Relaxed structures from a DFT study of randomly placed interstitial O atoms in CoSi2 (Fm-3m); 2.9 per 100 lattice sites

They can include metastable forms, forms that only their symmetry keeps from distorting, and reference structures, such as a clean host or a free molecule. Many lattices were held, and may come from another functional. Learned potentials proposed many of the starting structures, and made any amorphous part.

A periodic cell (69 Co, 6 O and 138 Si atoms), relaxed in PBEsol with the lattice free:
213
Lattice="5.3579 -8.0661 8.0167 -10.6991 -8.0666 -2.6839 8.0029 -8.0623 -10.6618" pbc="T T T"
Si -1.031 -14.902 -12.095
O -2.692 -14.785 -11.976
Co 5.287 -10.729 -10.665
Co -0.034 -16.166 -10.632
Co -2.711 -13.371 -10.588
Co 2.549 -13.518 -10.48
Si -1.376 -17.497 -9.317
Si 1.329 -17.491 -9.299
Si -4.055 -14.812 -9.304
Si -1.345 -14.776 -9.285
Si 3.998 -14.824 -9.261
Si -1.372 -12.105 -9.283
Si 3.961 -12.068 -9.296
Si 6.621 -12.08 -9.312
Si 3.951 -9.398 -9.325
Si 6.629 -9.424 -9.333
Si 1.273 -14.847 -9.229
Si 1.289 -12.111 -9.201
Co -0.029 -18.818 -7.999
Co 2.652 -16.157 -7.951
Co -2.697 -16.15 -8.005
Co -5.36 -13.473 -8.021
Co 5.314 -13.432 -7.977
Co -2.698 -10.751 -7.994
Co 2.635 -10.73 -7.97
Co 7.948 -10.733 -7.965
Co 5.297 -8.067 -7.994
Co -0.036 -13.456 -7.931
Si -6.68 -12.142 -6.761
Si 1.305 -20.133 -6.655
Si 4.004 -20.122 -6.651
Si -1.356 -17.474 -6.661
Si -4.022 -14.796 -6.674
Si -1.351 -14.837 -6.653
Si 6.663 -14.755 -6.657
Si -3.992 -12.147 -6.692
Si -1.366 -12.089 -6.651
Si 3.977 -12.085 -6.656
Si 9.323 -12.072 -6.66
Si -4.031 -9.419 -6.683
Si -1.341 -9.426 -6.67
Si 1.295 -9.395 -6.663
Si 3.966 -6.721 -6.664
Si 1.307 -17.492 -6.643
Si 3.994 -17.467 -6.632
Si 1.318 -14.797 -6.623
Si 3.986 -14.785 -6.644
Si 1.324 -12.111 -6.628
Si 6.647 -12.093 -6.646
Si 3.987 -9.418 -6.65
Si 6.633 -9.394 -6.642
Co -2.691 -8.092 -5.372
Co 2.654 -18.814 -5.319
Co -0.015 -16.153 -5.311
Co 5.321 -16.123 -5.308
Co -2.658 -13.478 -5.342
Co 2.66 -13.447 -5.315
Co 8 -13.416 -5.33
Co -5.326 -10.816 -5.348
Co -0.014 -10.761 -5.337
Co 5.316 -10.76 -5.318
Co 2.649 -8.08 -5.34
Si -6.336 -12.399 -4.244
O -6.594 -8.069 -4.085
Si -3.955 -6.72 -4.059
Si 1.284 -20.125 -3.98
Si 3.934 -20.105 -3.957
Si -1.349 -17.492 -3.992
Si 1.316 -17.472 -3.975
Si 3.98 -17.46 -3.967
Si 9.39 -17.298 -3.984
Si 6.692 -17.233 -4.006
Si -3.985 -14.832 -4.018
Si -1.336 -14.799 -3.988
Si 1.328 -14.802 -3.988
Si 3.982 -14.777 -3.976
Si 12.001 -14.753 -4.009
Si 6.658 -14.697 -3.993
Si 9.338 -14.729 -4.001
Si -3.88 -12.119 -3.995
Si -1.297 -12.134 -4.006
Si 1.324 -12.098 -3.995
Si 3.987 -12.098 -3.99
Si 6.66 -12.075 -3.986
Si 9.336 -12.086 -3.99
Si -3.928 -9.48 -4.018
Si -9.388 -9.443 -3.991
Si -1.338 -9.414 -4.023
Si 1.322 -9.426 -4.006
Si 3.989 -9.412 -4.001
Si 6.678 -9.435 -3.998
Si 1.308 -6.763 -4.034
Si 4.017 -6.778 -4.024
Si -1.342 -6.745 -4.041
Si 1.31 -4.175 -4.048
O 6.949 -18.931 -3.894
Si -6.552 -9.752 -3.88
Si 6.378 -20.509 -3.666
Co -2.622 -5.354 -2.762
Co -2.67 -16.148 -2.654
Co 7.986 -16.094 -2.652
Co -5.308 -13.468 -2.682
Co 0.01 -13.458 -2.659
Co 5.319 -13.421 -2.658
Co -2.616 -10.78 -2.666
Co 8.013 -10.756 -2.651
Co 2.649 -10.746 -2.672
Co -0.031 -8.075 -2.691
Co 5.364 -8.1 -2.675
Co 2.675 -5.491 -2.738
Co -0.02 -18.815 -2.647
Co 5.288 -18.798 -2.559
Co 2.65 -16.131 -2.641
Co 10.668 -13.419 -2.65
Co -8.045 -10.717 -2.568
Co -5.228 -8.126 -2.61
Si -3.766 -3.657 -1.619
Si -3.984 -14.759 -1.376
Si -3.991 -12.103 -1.351
Si 1.286 -6.764 -1.351
Si -1.326 -6.722 -1.36
O -4.302 -5.248 -1.436
Si 1.314 -20.147 -1.307
Si -1.351 -17.484 -1.326
Si 1.316 -17.48 -1.312
Si 3.972 -17.459 -1.295
Si 6.665 -17.431 -1.27
Si -1.335 -14.789 -1.339
Si 1.313 -14.797 -1.315
Si 3.995 -14.784 -1.329
Si 6.629 -14.763 -1.317
Si 9.24 -14.773 -1.315
Si 11.693 -14.729 -1.263
Si -6.616 -12.104 -1.303
Si -1.299 -12.089 -1.333
Si 1.336 -12.097 -1.336
Si 3.981 -12.089 -1.341
Si 6.674 -12.102 -1.331
Si 9.328 -12.08 -1.31
Si -6.672 -9.471 -1.269
Si -3.95 -9.492 -1.315
Si -9.381 -9.45 -1.309
Si -1.321 -9.411 -1.33
Si 1.326 -9.392 -1.35
Si 4.002 -9.429 -1.346
Si 6.686 -9.417 -1.324
Si -6.578 -6.87 -1.252
Si -3.958 -6.93 -1.341
Si 4.054 -6.818 -1.344
Si -1.378 -4.032 -1.329
Si 1.056 -4.014 -1.294
O 2.727 -4.126 -1.206
Co -0.038 -16.141 0.031
Co 5.319 -16.114 0.022
Co -2.655 -13.399 -0.009
Co 2.66 -13.443 -0.013
Co 7.99 -13.44 0.015
Co 5.33 -10.762 -0.024
Co -5.308 -10.75 0.025
Co 0.015 -10.726 -0.002
Co -2.655 -8.044 0.006
Co 2.667 -8.041 -0.021
Co -0.035 -5.371 0.005
Si -1.299 -17.594 1.304
O -3.919 -16.126 1.251
Si 1.347 -14.796 1.323
Si 3.977 -14.788 1.321
Si 6.681 -14.802 1.339
Si -1.294 -14.69 1.291
Si -4.075 -14.446 1.258
Si -6.696 -12.08 1.327
Si -1.315 -12.05 1.328
Si 1.358 -12.065 1.294
Si 4.016 -12.113 1.304
Si 6.651 -12.111 1.315
Si 9.366 -12.136 1.327
Si 6.672 -9.462 1.298
Si -3.996 -9.374 1.35
Si -1.31 -9.375 1.331
Si 1.344 -9.377 1.312
Si 4.014 -9.382 1.286
Si -1.35 -6.696 1.346
Si 1.346 -6.686 1.309
Si 3.996 -6.707 1.316
Si -3.973 -11.978 1.362
Si 1.261 -4.024 1.396
Co 5.321 -13.476 2.639
Co 8.013 -10.808 2.649
Co 2.711 -10.723 2.603
Co 0.02 -8.003 2.641
Co 5.285 -8.048 2.597
Co 2.665 -5.339 2.646
Co -2.642 -16.137 2.653
Co -5.348 -13.394 2.669
Co 0.045 -13.408 2.651
Co -2.65 -10.695 2.681
Si -1.36 -14.451 3.926
Si 4.025 -12.088 3.942
Si 1.381 -12.025 3.894
Si 1.407 -9.319 3.912
Si -4.013 -14.728 3.961
Si -1.278 -11.969 3.985
Si 6.714 -9.743 4.01
Si 3.994 -9.424 3.984
Si -1.328 -9.304 3.957
Si 1.342 -6.679 3.995
Si 3.985 -6.646 3.979
Co 0.133 -10.603 5.194
Co -2.646 -13.423 5.344
Co 5.344 -10.777 5.332
Co 2.713 -8.012 5.31
Si 4.014 -9.39 6.658
Co 5.366 -8.112 7.944

A periodic cell (69 Co, 6 O and 138 Si atoms), relaxed in PBEsol with the lattice free:
213
Lattice="8.0185 8.1149 -5.3522 -10.6413 8.0771 -2.658 -0.0042 8.0841 13.3278" pbc="T T T"
Si -3.951 14.867 -6.655
Si -1.292 14.882 -6.649
Co 0.05 10.796 -5.331
Co -2.626 13.499 -5.345
Si 4.009 6.764 -3.986
Si -3.988 9.445 -3.987
Si 1.35 9.437 -4.001
Si -1.309 9.469 -3.982
Si 4.026 9.452 -4.022
Si 6.666 9.472 -4.007
Si -6.649 12.138 -3.991
Si -3.96 12.147 -4.012
Si -1.309 12.139 -4.003
Si 1.382 12.155 -4.033
Si 4.033 12.15 -4.04
Si -3.973 14.803 -4.039
Si -1.283 14.847 -4.032
Si 1.379 14.812 -4.026
Co 2.671 5.418 -2.66
Co -5.303 8.104 -2.658
Co 0.005 8.085 -2.697
Co 5.343 8.113 -2.666
Co -7.977 10.795 -2.66
Co -2.639 10.787 -2.682
Co 2.69 10.795 -2.711
Co -5.314 13.476 -2.662
Co 0.037 13.482 -2.715
Co -2.584 16.179 -2.746
Si 4.029 12.168 -1.493
Si -1.321 6.737 -1.359
Si 4.014 6.76 -1.354
Si -1.323 9.422 -1.356
Si 1.354 9.441 -1.383
Si 4.006 9.451 -1.367
Si 6.694 9.491 -1.407
Si -6.644 12.102 -1.364
Si -1.293 12.131 -1.373
Si 1.348 12.127 -1.385
Si -3.919 14.506 -1.38
Si -1.262 14.791 -1.369
Si 1.357 14.824 -1.386
Si -1.283 17.533 -1.35
Si -3.954 17.858 -1.373
Si -3.986 4.03 -1.337
Si -1.346 4.049 -1.324
Si 1.339 4.082 -1.342
Si -6.613 6.745 -1.322
Si -3.987 6.733 -1.334
Si 1.329 6.755 -1.346
Si -9.294 9.445 -1.324
Si -6.647 9.424 -1.34
Si -3.961 9.416 -1.346
Si -3.977 12.025 -1.337
O -3.98 16.18 -1.325
Co 0.014 10.77 -0.063
Co 5.347 10.828 -0.055
Co 2.68 13.503 -0.074
Co -0.008 0.021 0.023
Co -2.663 2.693 0.007
Co -5.298 5.386 -0.001
Co 0.001 5.4 -0.022
Co -7.967 8.071 -0.003
Co -2.642 8.078 -0.027
Co 2.674 8.105 -0.035
Co -5.304 10.755 0.003
Co -2.617 13.455 -0.019
Co 0.012 16.155 -0.018
Co -2.639 18.894 -0.01
Co -5.376 16.228 0.073
Si 3.933 12.1 0.977
Si 1.299 12.143 1.229
Si 4.022 14.88 1.238
Si -1.317 4.047 1.305
Si 1.317 4.058 1.317
Si -3.962 6.734 1.307
Si -1.319 6.745 1.309
Si 1.327 6.746 1.294
Si 3.957 6.748 1.287
Si -6.63 9.318 1.332
Si -9.318 9.404 1.316
Si -3.969 9.398 1.327
Si -1.303 9.422 1.283
Si 1.328 9.439 1.298
Si 3.959 9.465 1.283
Si -6.728 11.81 1.254
Si -9.348 12.089 1.327
Si -3.898 12.071 1.325
Si -1.297 12.094 1.314
Si 6.702 12.281 1.282
Si -1.296 14.806 1.317
Si 1.357 14.815 1.307
Si -6.78 15.149 1.252
Si -1.291 17.526 1.304
Si 1.372 17.49 1.313
Si -1.3 20.215 1.3
O -6.596 13.485 1.43
Si -3.918 14.817 1.354
Si -3.961 17.576 1.376
Co 0.001 2.702 2.642
Co -2.632 5.394 2.631
Co 2.611 5.401 2.624
Co 0.011 8.098 2.629
Co -2.606 10.722 2.647
Co 2.577 10.774 2.632
O 3.92 12.265 2.639
Co 0.044 13.451 2.641
Co 5.404 13.611 2.65
Co 2.702 16.145 2.64
Co 0.051 18.858 2.645
Co -2.678 21.617 2.607
Co -5.298 8.047 2.652
Co -7.989 10.737 2.669
Co -5.091 13.43 2.691
Co -2.608 16.182 2.651
O -1.217 21.594 3.941
Si -1.32 4.061 3.974
Si -3.974 6.722 3.975
Si -1.321 6.745 3.97
Si 1.292 6.798 3.982
Si -6.644 9.297 4.001
Si -3.97 9.408 3.975
Si -1.299 9.418 3.998
Si 1.307 9.463 3.978
Si 3.985 9.558 4.029
Si -3.91 12.029 4.011
Si -9.341 12.107 4.006
Si -1.309 12.108 3.973
Si 6.708 12.188 4.002
O -6.585 13.481 3.966
Si -1.294 14.76 3.956
Si 1.377 14.81 3.968
Si -3.91 14.863 4.004
Si 6.682 14.899 3.987
Si -1.271 17.45 3.954
Si -3.952 17.534 4.004
Si 1.391 17.501 3.979
Si -6.63 17.649 4.027
Si -1.291 19.921 3.978
Si -3.982 20.248 4.014
Si -6.712 11.799 4.076
Si 1.313 12.137 4.058
Si 4.021 14.896 4.052
Si -6.74 15.156 4.113
Si 4.085 12.245 4.305
Co 0.037 5.42 5.315
Co -2.646 8.079 5.299
Co -5.31 10.728 5.338
Co -0.003 10.781 5.347
Co 5.354 10.84 5.348
Co -2.655 13.444 5.335
Co 0.103 16.148 5.265
Co -5.282 16.194 5.343
Co 5.348 16.224 5.349
Co -2.636 18.896 5.333
Co 2.709 18.866 5.32
Co 2.645 8.155 5.353
Co -8.02 13.483 5.4
Co 2.682 13.493 5.362
Co 0.133 21.596 5.377
Si -1.293 14.494 6.642
Si -9.323 14.876 6.65
O -1.331 16.168 6.64
Si 1.396 17.549 6.647
Si -1.315 6.782 6.656
Si 1.291 6.795 6.679
Si -3.984 9.389 6.669
Si -1.348 9.423 6.659
Si 1.322 9.485 6.697
Si -1.335 12.016 6.693
Si -6.648 12.073 6.701
Si -4.003 12.104 6.668
Si 1.34 12.134 6.679
Si -4.014 14.777 6.68
Si 1.377 14.801 6.693
Si -6.647 14.87 6.717
Si 4.019 14.867 6.683
Si 6.646 14.885 6.669
Si 4.011 17.54 6.68
Si -6.633 17.552 6.691
Si -4.012 17.576 6.687
Si -1.33 17.84 6.7
Si -3.976 20.235 6.676
Si 1.394 20.231 6.665
Si -1.265 20.32 6.691
Si 4.006 12.18 6.791
Co -0.012 8.131 8.009
Co -2.686 10.756 8.01
Co 2.668 10.819 8.036
Co -5.348 13.46 7.996
Co 0.005 13.46 8.021
Co 5.36 13.525 8.026
Co -7.975 16.214 8.012
Co 2.671 16.182 8.007
Co -5.311 18.9 8.014
Co -2.719 16.173 8.06
Si -4.001 9.408 9.332
Si 1.328 9.476 9.337
Si -6.607 12.07 9.349
Si -4.001 12.116 9.334
Si -1.347 12.119 9.334
Si -4.002 14.818 9.339
Si 1.345 14.829 9.324
Si -6.607 14.873 9.342
Si -9.317 15.155 9.34
Si -6.631 17.551 9.341
Si -1.344 9.446 9.356
Si 1.33 12.143 9.363
Si 4.008 12.173 9.361
Si -1.346 14.789 9.363
Co -0.02 10.809 10.67
Co -2.681 13.463 10.666
Si -1.33 9.457 12.007
Si 1.314 9.552 12.004

A periodic cell (69 Co, 6 O and 138 Si atoms), relaxed in PBEsol with the lattice free:
213
Lattice="10.6807 -2.6879 8.0493 2.6553 13.3862 0.002 -5.3463 2.6864 13.4229" pbc="T T T"
Si 1.382 6.701 1.346
Si 1.374 9.365 1.335
Si 1.309 1.34 1.394
Si 1.343 4.004 1.362
Si 4.011 12.04 1.351
Co 2.666 -0.011 2.707
Co -0.021 2.667 2.714
Co 2.657 5.357 2.731
Co 2.698 10.7 2.69
Si 1.325 1.317 4.043
Si 1.289 4.017 4.006
Si 4.04 4.017 4.019
Si 1.322 6.702 4.043
Si 4.004 6.704 4.039
Si 6.682 6.681 4
Si 4.002 9.35 4.032
Si 1.379 9.382 4.016
Si 6.654 9.377 4.012
Si 1.348 12.039 4.041
Si 3.988 12.047 4.046
Si 6.658 12.031 4.035
Si -1.346 1.335 4.067
Si 4.002 1.335 4.13
Co 2.649 2.627 5.327
Co 8.012 8.033 5.331
Co 5.341 -0.007 5.363
Co 8.023 2.651 5.387
Co -0.044 5.38 5.368
Co 5.366 5.371 5.365
Co 2.66 8.02 5.389
Co 5.316 10.712 5.364
Co 0.077 10.762 5.407
Co 2.647 13.376 5.387
Si 9.391 9.334 6.369
Si 9.36 6.671 6.637
Si 6.659 -1.323 6.669
Si -1.367 1.321 6.709
Si 1.3 1.305 6.715
Si 4.033 1.31 6.728
Si 6.69 1.311 6.714
Si 9.353 1.283 6.686
Si -1.471 4.025 6.694
Si 0.995 3.988 6.665
Si 6.788 4.016 6.71
Si 9.367 4.027 6.672
O 2.665 4.06 6.694
Si 4.337 4.054 6.747
Si -1.376 6.689 6.742
Si 1.293 6.728 6.728
Si 4.046 6.743 6.719
Si 6.682 6.727 6.696
Si 4.001 9.379 6.719
Si 6.648 9.382 6.665
Si 3.993 12.043 6.72
Si 1.341 12.058 6.747
Si 6.646 12.058 6.708
Si 1.382 9.371 6.766
Co 2.664 0.014 8.049
Co -0.032 2.673 8.04
Co 10.731 2.671 8.003
Co 8.014 5.394 8.04
Co 10.8 7.981 7.989
O 9.408 9.419 8.044
Co 8.001 -0.056 8.051
Co 5.373 2.666 8.056
Co 2.682 5.434 8.116
Co -0.002 8.028 8.091
Co 5.356 8.063 8.054
Co 2.683 10.714 8.079
Co 7.926 10.771 8.062
Co -0.025 13.383 8.071
O 9.233 2.668 9.326
Si -1.365 4.031 9.289
Si 9.408 4.33 9.322
Si 9.368 6.796 9.299
Si 9.353 -1.464 9.401
Si 6.653 -1.311 9.442
Si 9.31 0.998 9.417
Si -1.344 1.332 9.391
Si 1.311 1.336 9.381
Si 4.008 1.331 9.394
Si 6.621 1.272 9.407
Si 1.304 4.031 9.397
Si 4.031 4.022 9.418
Si 6.644 4.069 9.406
Si -1.355 6.688 9.394
Si 1.346 6.709 9.413
Si 4 6.733 9.403
Si 6.65 6.709 9.387
Si 12.062 9.34 9.434
Si 1.347 9.378 9.42
Si 3.995 9.374 9.412
Si 6.609 9.398 9.431
Si -1.298 12.01 9.423
Si 1.326 12.037 9.401
Si 3.999 12.057 9.404
Si 6.624 12.054 9.403
Si -1.336 9.365 9.515
Si 9.237 9.486 9.711
Co -2.675 2.688 10.722
Co 2.662 2.674 10.687
Co 10.699 5.349 10.732
Co -0.005 5.375 10.723
Co 5.31 5.375 10.732
Co -2.687 8.02 10.75
Co 7.988 8.044 10.743
Co 2.651 13.381 10.724
Co 5.3 -0.023 10.76
Co 7.897 2.65 10.792
Co 2.667 8.045 10.755
Co 0.015 10.699 10.77
Co 5.309 10.718 10.766
Co 10.678 10.696 10.767
Si -1.318 4.008 11.755
Si 9.279 6.626 11.761
Si -4.034 4.034 12.048
Si 1.36 4.008 12.027
Si 1.327 14.693 12.043
Si 1.337 1.335 12.053
Si 3.97 1.34 12.061
Si 6.622 1.326 12.095
Si 9.296 1.305 12.102
Si 3.978 4.02 12.054
Si 6.621 4.001 12.078
Si 9.298 3.988 12.07
Si -1.347 6.724 12.061
Si 1.323 6.703 12.076
Si 3.972 6.688 12.077
Si 6.608 6.691 12.054
Si -1.328 9.356 12.103
Si 1.325 9.354 12.099
Si 3.985 9.377 12.094
Si 6.639 9.366 12.094
Si -1.314 12.049 12.101
Si 3.971 12.049 12.077
Si 6.645 12.038 12.1
Si 9.305 12.033 12.094
Si 1.328 12.06 12.086
Si -1.321 14.73 12.082
Si 9.353 9.393 12.189
Co 7.967 -0.022 13.425
Co 0.061 2.622 13.403
Co -5.307 2.691 13.426
Co 5.283 2.679 13.404
O -1.348 4.022 13.424
Co 2.635 5.346 13.403
Co 7.907 5.292 13.414
Co -2.738 5.423 13.442
O 9.357 6.658 13.426
Co -0.015 8.012 13.435
Co 5.312 8.012 13.414
Co -2.643 10.694 13.433
Co 2.639 10.709 13.423
Co -0.001 13.404 13.427
Co 5.302 13.398 13.406
Co 7.976 10.694 13.459
Si 3.975 1.346 14.746
Si 6.626 1.354 14.732
Si 3.97 4.019 14.743
Si 6.621 4 14.748
Si 3.98 6.676 14.749
Si 6.647 9.316 14.736
Si 3.967 9.354 14.738
Si 3.969 12.054 14.722
Si 6.639 12.086 14.718
Si 1.331 1.341 14.754
Si 1.351 4.018 14.787
Si -1.349 6.734 14.821
Si 1.321 6.681 14.757
Si 6.615 6.669 14.782
Si -1.333 9.361 14.793
Si 1.316 9.369 14.765
Si 9.333 9.388 14.81
Si 1.315 12.043 14.761
Si 9.318 12.037 14.78
Si -1.324 12.055 14.768
Si 1.319 14.712 14.787
Si -1.33 4.011 15.096
Si 9.402 6.721 15.094
Co 5.256 10.7 16.005
Co 5.34 0.022 16.074
Co 2.654 2.691 16.097
Co 7.96 2.687 16.092
Co 5.297 5.328 16.096
Co 0.012 5.361 16.125
Co 2.65 8.008 16.085
Co 7.996 8.003 16.108
Co -0.006 10.71 16.108
Co 2.635 13.404 16.086
Si 3.954 12.079 17.315
Si 6.661 1.338 17.434
Si 1.314 1.362 17.426
Si 4.008 1.455 17.421
Si 3.989 4.023 17.449
Si 6.654 4.001 17.443
Si 6.652 6.569 17.442
Si 3.979 6.675 17.436
Si 3.964 9.323 17.409
O 6.644 10.709 17.447
Si 9.359 12.081 17.432
Si 6.662 12.376 17.409
Si 1.337 4.021 17.462
Si 1.345 6.697 17.46
Si 6.69 9.042 17.473
Co 5.341 2.681 18.783
Co 5.333 8.001 18.777
Co 8.091 10.691 18.834
Co 5.333 13.422 18.758
Si 4.01 1.334 20.128
Si 6.665 4.01 20.136
Si 6.685 6.68 20.138
Si 6.717 9.307 20.148
Si 6.749 12.093 20.107
